Relaxed crystal structures

Cs4P2O7 (C2/m), relaxed in r2SCAN:
{"group": "C2/m", "cell": {"a": 10.725, "b": 6.711, "c": 7.607, "beta": 105.47}, "sites": [["Cs", "2a", 0, 0, 0], ["Cs", "2c", 0, 0, 0.5], ["Cs", "4i", 0.3248, 0, 0.2978], ["P", "4i", 0.3806, 0, 0.8113], ["O", "2b", 0, 0.5, 0], ["O", "4i", 0.2552, 0, 0.8677], ["O", "8j", 0.0987, 0.3121, 0.2906]]}

Cs2P2S6 (Immm), relaxed in r2SCAN:
{"group": "Immm", "cell": {"a": 9.087, "b": 7.252, "c": 9.59}, "sites": [["Cs", "4f", 0.2379, 0.5, 0], ["P", "4i", 0, 0, 0.1552], ["S", "4e", 0.1714, 0, 0], ["S", "8l", 0, 0.2337, 0.2605]]}

Cs3PO4 (I-42m), relaxed in r2SCAN:
{"group": "I-42m", "cell": {"a": 6.942, "c": 7.612}, "sites": [["P", "2a", 0, 0, 0], ["Cs", "2b", 0, 0, 0.5], ["Cs", "4d", 0, 0.5, 0.25], ["O", "8i", 0.1296, 0.1296, 0.1175]]}

Cs3PO4 (P21/m), relaxed in r2SCAN:
{"group": "P2_1/m", "cell": {"a": 6.389, "b": 8.872, "c": 6.269, "beta": 99.82}, "sites": [["Cs", "4f", 0.2819, 0.0097, 0.7106], ["Cs", "2e", 0.8179, 0.25, 0.8423], ["P", "2e", 0.3036, 0.25, 0.2349], ["O", "2e", 0.4624, 0.25, 0.4529], ["O", "2e", 0.435, 0.25, 0.0466], ["O", "4f", 0.1645, 0.1058, 0.2193]]}

Cs3PO3S (P21/m), relaxed in r2SCAN:
{"group": "P2_1/m", "cell": {"a": 6.896, "b": 8.092, "c": 7.767, "beta": 103.11}, "sites": [["Cs", "4f", 0.2884, -0.0067, 0.6655], ["Cs", "2e", 0.8308, 0.25, 0.9014], ["P", "2e", 0.2384, 0.25, 0.2749], ["O", "2e", 0.4182, 0.25, 0.4347], ["S", "2e", 0.3526, 0.25, 0.0444], ["O", "4f", 0.1122, 0.0931, 0.2716]]}

Cs3PO3S (P21/m), relaxed in r2SCAN:
{"group": "P2_1/m", "cell": {"a": 6.786, "b": 6.281, "c": 9.422, "beta": 98.56}, "sites": [["Cs", "2e", 0.8193, 0.25, 0.973], ["Cs", "2e", 0.7537, 0.25, 0.4933], ["Cs", "2e", 0.2883, 0.25, 0.7591], ["P", "2e", 0.1786, 0.25, 0.2919], ["O", "2e", 0.2837, 0.25, 0.4478], ["O", "4f", 0.0514, 0.0485, 0.2579], ["S", "2e", 0.3982, 0.25, 0.1549]]}

Cs3PO3Se (P21/m), relaxed in r2SCAN:
{"group": "P2_1/m", "cell": {"a": 6.927, "b": 6.35, "c": 9.586, "beta": 99.62}, "sites": [["Cs", "2e", 0.8278, 0.25, 0.9709], ["Cs", "2e", 0.7494, 0.25, 0.4971], ["Cs", "2e", 0.2838, 0.25, 0.757], ["P", "2e", 0.1705, 0.25, 0.2972], ["O", "2e", 0.2779, 0.25, 0.4504], ["O", "4f", 0.0476, 0.0502, 0.2612], ["Se", "2e", 0.4022, 0.25, 0.1535]]}

Cs3PO3S (Pnma), relaxed in r2SCAN:
{"group": "Pnma", "cell": {"a": 18.644, "b": 6.275, "c": 6.834}, "sites": [["Cs", "4c", 0.0137, 0.75, 0.1804], ["Cs", "4c", 0.2483, 0.25, 0.6392], ["Cs", "4c", 0.1196, 0.75, 0.6671], ["P", "4c", 0.1451, 0.25, 0.1146], ["O", "4c", 0.224, 0.25, 0.1786], ["O", "8d", 0.1264, 0.0481, 0.9979], ["S", "4c", 0.0804, 0.25, 0.3688]]}

Cs3PO3S (P213), relaxed in r2SCAN:
{"group": "P2_13", "cell": {"a": 9.331}, "sites": [["Cs", "4a", 0.2867, 0.2867, 0.2867], ["Cs", "4a", 0.5169, 0.5169, 0.5169], ["Cs", "4a", 0.746, 0.746, 0.746], ["P", "4a", 0.9561, 0.9561, 0.9561], ["S", "4a", 0.0852, 0.0852, 0.0852], ["O", "12b", 0.799, 0.0032, 0.9759]]}
